Computed properties of Ba3As2O2Se6 (P-3m1)

This crystal was derived from Ba3P2O2S6 (P-3m1; itself a constructed crystal) by replacing S by Se, then replacing P by As.

The geometry is from r2SCAN (VASP, 520 eV cutoff) under symmetry constraints. Values from the hybrid HSE06 (VASP) and PBEsol (VASP) follow a separate relaxation.

Computing times, on virtual CPUs of a shared Intel Xeon server
Method | k-points | One run
r2SCAN (VASP) | 5×5×4 | 5.5 min on 4 CPUs
PBEsol (VASP) | 5×5×4 | 3.7 min on 2 CPUs
MS1 (VASP) | 5×5×4 | 2.9 min on 6 CPUs
revTPSS (VASP) | 5×5×4 | 15 min on 1 CPU
HSE06 (VASP) | 2×2×2 | 1.9 min on 16 CPUs
B3LYP (VASP) | 2×2×2 | 1.7 min on 16 CPUs
One run is the wall time to compute the 13-atom cell from scratch, at fixed geometry with those k-points, plus any analysis of its bands, orbitals and charges, which differs between methods. Semilocal runs correct the energies, forces and stresses of HSE06 (VASP) and B3LYP (VASP) for a coarse k-mesh, and a single run's time leaves them out.

A machine-learned potential finds that this structure, once disturbed, distorts and gains at least 34 meV per atom. The HSE06 k-mesh is coarse, which can put its gap about 0.05 eV off.

The crystal is trigonal (P-3m1). Its primitive cell in fractional coordinates:
a, b, c = 7.359, 7.359, 8.109 Å; α, β, γ = 90°, 90°, 120°
O 0.3333 0.6667 0.0281
O 0.6667 0.3333 0.9719
As 0.3333 0.6667 0.8198
As 0.6667 0.3333 0.1802
Se 0.1686 0.8314 0.699
Se 0.8314 0.1686 0.301
Se 0.1686 0.3371 0.699
Se 0.8314 0.6629 0.301
Se 0.6629 0.8314 0.699
Se 0.3371 0.1686 0.301
Ba 0 0 0
Ba 0.3333 0.6667 0.3379
Ba 0.6667 0.3333 0.6621

As has 1 O at 1.69 and 3 Se at 2.32 Å.

Property | Method and value
Band gap (eV) | r2SCAN gives 0.87, HSE06 gives 1.56, PBEsol gives 0.16
Formation energy (eV/atom) | r2SCAN gives −1.479, HSE06 gives −1.427, PBEsol gives −1.284
Volume per atom (Å³) | r2SCAN gives 29.25, HSE06 gives 29.34, PBEsol gives 27.79
Bulk modulus (GPa) | r2SCAN gives 29, PBEsol gives 30
Harmonic-mean electron mass (m_e) | HSE06 gives 0.333
Shear modulus (GPa) | r2SCAN gives 10, PBEsol gives 7

In r2SCAN the valence edge is mainly Se p; the conduction edge is mainly Se p and As s.

At 0 K, PBEsol finds it unstable, with imaginary vibration at the zone centre (down to 66i cm⁻¹).